Relaxed structures: P3121 BaZnO2(10-10) on P63/mmc MoSe2(0001)

1 cell of BaZnO2(10-10) on 4 of MoSe2(0001), with [1-210] along [1-100]; the film is strained by −1.2% and −2.2% in the plane and +2.1% along its normal. The learned potential PET-MAD placed the film on the substrate, for up to three pairs of terminations. DFT then relaxed up to 6 Å on each side of the interface, with the rest of the substrate held and the rest of the film rigid, and the same atoms of each slab alone.

The strained slab of P3121 BaZnO2(10-10) alone (12 Ba, 24 O and 12 Zn atoms), relaxed in r2SCAN+rVV10:
48
Lattice="0 5.733 0 -6.6199 0 0 0 0 33.6" pbc="T T F"
O -3.542 5.315 6.66
Zn -3.336 1.348 7.032
Zn -4.871 4.489 7.684
O -4.373 2.693 7.774
Ba -1.653 4.07 7.892
O -1.803 1.577 8.292
O -6.034 5.133 9.01
Zn -0.785 0.766 9.654
Ba -4.109 1.186 9.877
O -2.148 5.08 10.335
O -6.595 1.468 11.264
Ba -6.33 4.123 11.489
Zn -2.993 4.321 11.875
O -3.853 2.627 11.973
Zn -5.219 1.442 12.773
O -4.385 5.469 12.758
Ba -1.903 1.258 13.126
O -1.613 4.363 13.353
O -6.034 2.282 14.281
Zn -0.805 3.606 14.917
Ba -4.124 4.037 14.919
O -2.194 2.287 15.557
O -6.593 4.359 16.471
Ba -6.311 1.252 16.704
Zn -3.006 1.447 17.07
O -3.865 5.48 17.082
O -4.385 2.602 17.942
Zn -5.219 4.309 17.957
Ba -1.903 4.124 18.31
O -1.613 1.496 18.537
O -6.034 5.149 19.465
Zn -0.805 0.739 20.101
Ba -4.124 1.17 20.104
O -2.194 5.153 20.741
O -6.577 1.486 21.647
Ba -6.299 4.118 21.882
O -3.856 2.605 22.285
Zn -2.994 4.314 22.263
Zn -5.211 1.412 23.138
O -4.363 5.446 23.163
Ba -1.899 1.276 23.497
O -1.595 4.367 23.684
O -5.987 2.235 24.679
Zn -0.796 3.672 25.291
Ba -4.112 3.949 25.301
O -2.102 2.295 25.921
O -6.322 4.653 26.485
Ba -0.105 1.247 26.939

The interface (12 Ba, 16 Mo, 24 O, 32 Se and 12 Zn atoms), relaxed in r2SCAN+rVV10:
96
Lattice="0 5.733 0 -6.6199 0 0 0 0 60.48" pbc="T T F"
Se -4.96 0.955 7.627
Se -1.65 0.955 7.627
Se -6.615 3.822 7.627
Se -3.305 3.822 7.627
Mo -6.617 1.91 9.281
Mo -3.307 1.91 9.281
Mo -4.962 4.777 9.281
Mo -1.652 4.777 9.281
Se -4.962 0.954 10.93
Se -1.653 0.954 10.93
Se -6.617 3.821 10.93
Se -3.307 3.821 10.93
Se -3.31 1.911 14.215
Se 0 1.911 14.215
Se -4.965 4.777 14.215
Se -1.655 4.777 14.215
Mo -4.965 0.956 15.874
Mo -1.655 0.956 15.874
Mo -3.31 3.822 15.874
Mo 0 3.822 15.874
Se -3.31 1.911 17.534
Se 0 1.911 17.534
Se -4.965 4.777 17.534
Se -1.655 4.777 17.534
Se -4.965 0.956 20.778
Se -1.655 0.956 20.778
Se -3.31 3.822 20.778
Se 0 3.822 20.778
Mo -3.31 1.911 22.437
Mo 0 1.911 22.437
Mo -4.965 4.777 22.437
Mo -1.655 4.777 22.437
Se -4.965 0.956 24.096
Se -1.655 0.956 24.096
Se -3.31 3.822 24.096
Se 0 3.822 24.096
Se -3.333 1.906 27.392
Se -0.027 1.898 27.387
Se -4.987 4.774 27.368
Se -1.685 4.779 27.379
Mo -4.989 0.933 29.04
Mo -1.681 0.943 29.049
Mo -3.341 3.831 29.041
Mo -0.021 3.828 29.022
Se -3.352 1.917 30.684
Se -0.009 1.917 30.685
Se -4.994 4.767 30.709
Se -1.677 4.758 30.704
O -3.4 5.244 33.229
Ba -1.731 1.278 33.661
Zn -4.877 0.417 33.867
O -6.511 5.531 34.494
O -4.096 1.539 35.273
Ba -3.747 4.068 35.577
O -1.374 2.659 35.872
Zn -0.513 4.359 35.878
Zn -2.727 1.438 36.756
O -1.885 5.487 36.814
Ba -6.048 1.283 37.082
O -5.74 4.373 37.338
O -3.535 2.314 38.249
Zn -4.924 3.612 38.903
Ba -1.623 4.042 38.905
O -6.313 2.293 39.543
O -4.092 4.365 40.456
Ba -3.809 1.258 40.689
Zn -0.505 1.452 41.055
O -1.364 5.486 41.068
O -1.883 2.608 41.928
Zn -2.718 4.314 41.942
Ba -6.022 4.13 42.296
O -5.732 1.502 42.523
O -3.533 5.154 43.451
Zn -4.924 0.745 44.087
Ba -1.623 1.176 44.089
O -6.313 5.159 44.727
O -4.092 1.498 45.64
Ba -3.809 4.125 45.873
Zn -0.505 4.319 46.239
O -1.364 2.619 46.252
Zn -2.718 1.448 47.127
O -1.883 5.474 47.112
Ba -6.022 1.264 47.48
O -5.732 4.369 47.707
O -3.55 2.351 48.598
Ba -1.535 3.978 49.154
Zn -4.975 3.551 49.3
O -6.366 2.23 49.894
O -4.384 4.305 50.993
Ba -3.882 1.254 51.135
O -1.536 5.487 51.303
Zn -0.517 1.417 51.559
Zn -2.745 4.144 51.88
O -1.847 2.637 52.327
O -5.71 0.984 52.751
Ba -6.259 4.266 52.82

The strained slab of P3121 BaZnO2(10-10) alone (12 Ba, 24 O and 12 Zn atoms), relaxed in r2SCAN+rVV10:
48
Lattice="0 5.733 0 -6.6199 0 0 0 0 33.6" pbc="T T F"
O -3.407 5.215 7.021
Ba -1.802 1.266 7.367
Zn -4.901 0.339 7.657
O -6.58 5.542 8.221
O -4.104 1.508 9.033
Ba -3.728 4.043 9.371
O -1.379 2.641 9.583
Zn -0.517 4.348 9.626
Zn -2.725 1.416 10.501
O -1.873 5.474 10.585
Ba -6.062 1.276 10.834
O -5.746 4.349 11.088
O -3.521 2.31 11.993
Zn -4.909 3.596 12.662
Ba -1.608 4.027 12.665
O -6.298 2.277 13.302
O -4.077 4.349 14.216
Ba -3.795 1.242 14.449
Zn -0.49 1.437 14.815
O -1.349 5.47 14.827
O -1.869 2.592 15.688
Zn -2.703 4.299 15.702
Ba -6.007 4.115 16.055
O -5.717 1.487 16.282
O -3.518 5.139 17.21
Zn -4.909 0.73 17.846
Ba -1.608 1.16 17.849
O -6.298 5.144 18.486
O -4.077 1.483 19.4
Ba -3.795 4.109 19.633
O -1.349 2.604 20.011
Zn -0.49 4.303 19.999
Zn -2.703 1.432 20.886
O -1.869 5.459 20.872
Ba -6.007 1.248 21.239
O -5.717 4.353 21.466
O -3.535 2.336 22.357
Ba -1.52 3.963 22.913
Zn -4.96 3.536 23.059
O -6.351 2.215 23.654
O -4.369 4.289 24.752
Ba -3.867 1.238 24.894
O -1.521 5.471 25.062
Zn -0.502 1.401 25.318
Zn -2.73 4.128 25.64
O -1.832 2.621 26.086
O -5.695 0.968 26.511
Ba -6.244 4.251 26.579

The interface (12 Ba, 16 Mo, 24 O, 32 Se and 12 Zn atoms), relaxed in r2SCAN+rVV10:
96
Lattice="0 5.733 0 -6.6199 0 0 0 0 60.48" pbc="T T F"
Se -4.96 0.955 7.101
Se -1.65 0.955 7.101
Se -6.615 3.822 7.101
Se -3.305 3.822 7.101
Mo -6.617 1.91 8.755
Mo -3.307 1.91 8.755
Mo -4.962 4.777 8.755
Mo -1.652 4.777 8.755
Se -4.962 0.954 10.404
Se -1.653 0.954 10.404
Se -6.617 3.821 10.404
Se -3.307 3.821 10.404
Se -3.31 1.911 13.689
Se 0 1.911 13.689
Se -4.965 4.777 13.689
Se -1.655 4.777 13.689
Mo -4.965 0.956 15.348
Mo -1.655 0.956 15.348
Mo -3.31 3.822 15.348
Mo 0 3.822 15.348
Se -3.31 1.911 17.008
Se 0 1.911 17.008
Se -4.965 4.777 17.008
Se -1.655 4.777 17.008
Se -4.965 0.956 20.252
Se -1.655 0.956 20.252
Se -3.31 3.822 20.252
Se 0 3.822 20.252
Mo -3.31 1.911 21.911
Mo 0 1.911 21.911
Mo -4.965 4.777 21.911
Mo -1.655 4.777 21.911
Se -4.965 0.956 23.57
Se -1.655 0.956 23.57
Se -3.31 3.822 23.57
Se 0 3.822 23.57
Se -6.597 1.89 26.815
Se -3.288 1.891 26.817
Se -4.942 4.758 26.814
Se -1.633 4.755 26.81
Mo -4.944 0.933 28.473
Mo -1.632 0.927 28.468
Mo -6.6 3.806 28.471
Mo -3.284 3.807 28.473
Se -6.608 1.895 30.123
Se -3.278 1.893 30.124
Se -4.943 4.744 30.128
Se -1.63 4.759 30.14
Ba -4.954 0.877 33.112
O -5.36 3.27 33.461
O -2.947 5.54 34.125
Ba -0.963 3.904 34.692
Zn -4.273 4.159 34.731
O -5.696 5.606 35.356
O -3.488 3.467 36.334
Ba -3.175 0.845 36.529
O -0.711 2.422 36.84
Zn -6.488 0.717 36.875
Zn -2.079 3.546 37.746
O -1.227 5.259 37.734
Ba -5.4 3.744 38.132
O -5.121 0.636 38.366
O -2.88 2.71 39.269
Ba -0.97 0.955 39.908
Zn -4.271 1.386 39.905
O -5.66 2.705 40.545
O -3.439 0.633 41.459
Ba -3.157 3.74 41.692
Zn -6.472 3.545 42.058
O -0.711 5.245 42.071
Zn -2.065 0.683 42.945
O -1.231 2.39 42.931
Ba -5.369 0.868 43.298
O -5.079 3.496 43.526
O -2.88 5.576 44.453
Ba -0.97 3.822 45.092
Zn -4.271 4.253 45.09
O -5.66 5.572 45.73
O -3.439 3.5 46.643
Ba -3.157 0.873 46.876
Zn -6.472 0.679 47.242
O -0.711 2.378 47.255
Zn -2.077 3.552 48.147
O -1.231 5.257 48.115
Ba -5.354 3.737 48.538
O -5.095 0.682 48.742
O -2.94 2.802 49.675
Ba -0.965 0.968 50.163
Zn -4.282 1.374 50.362
O -5.651 2.733 51.021
O -3.275 0.565 51.734
Ba -3.413 3.805 52.138
Zn -0.195 3.391 52.335
O -0.688 5.182 52.253
Zn -1.712 0.793 52.993
O -1.525 2.559 53.35

The strained slab of P3121 BaZnO2(10-10) alone (12 Ba, 24 O and 12 Zn atoms), relaxed in r2SCAN+rVV10:
48
Lattice="0 5.733 0 -6.6199 0 0 0 0 33.6" pbc="T T F"
Ba -4.946 0.901 6.68
O -5.36 3.266 7.079
O -2.953 5.58 7.685
Ba -0.948 3.952 8.328
Zn -4.266 4.194 8.32
O -5.687 5.672 8.915
O -3.473 3.518 9.926
Ba -3.159 0.885 10.108
O -0.698 2.455 10.445
Zn -6.465 0.755 10.461
Zn -2.068 3.584 11.347
O -1.206 5.291 11.308
Ba -5.383 3.776 11.73
O -5.097 0.666 11.947
O -2.866 2.737 12.86
Ba -0.956 0.983 13.499
Zn -4.257 1.413 13.496
O -5.646 2.732 14.136
O -3.425 0.66 15.05
Ba -3.143 3.767 15.283
Zn -6.458 3.573 15.649
O -0.697 5.272 15.661
Zn -2.051 0.711 16.536
O -1.217 2.417 16.522
Ba -5.355 0.895 16.889
O -5.065 3.523 17.116
O -2.866 5.604 18.044
Ba -0.956 3.849 18.683
Zn -4.257 4.28 18.68
O -5.646 5.599 19.32
O -3.425 3.527 20.234
Ba -3.143 0.9 20.467
Zn -6.458 0.706 20.833
O -0.697 2.406 20.845
Zn -2.063 3.579 21.738
O -1.217 5.284 21.706
Ba -5.34 3.764 22.129
O -5.081 0.71 22.332
O -2.926 2.829 23.266
Ba -0.951 0.996 23.754
Zn -4.268 1.401 23.953
O -5.637 2.76 24.612
O -3.261 0.592 25.325
Ba -3.399 3.832 25.729
O -0.674 5.209 25.844
Zn -0.181 3.418 25.926
Zn -1.698 0.82 26.584
O -1.511 2.586 26.941
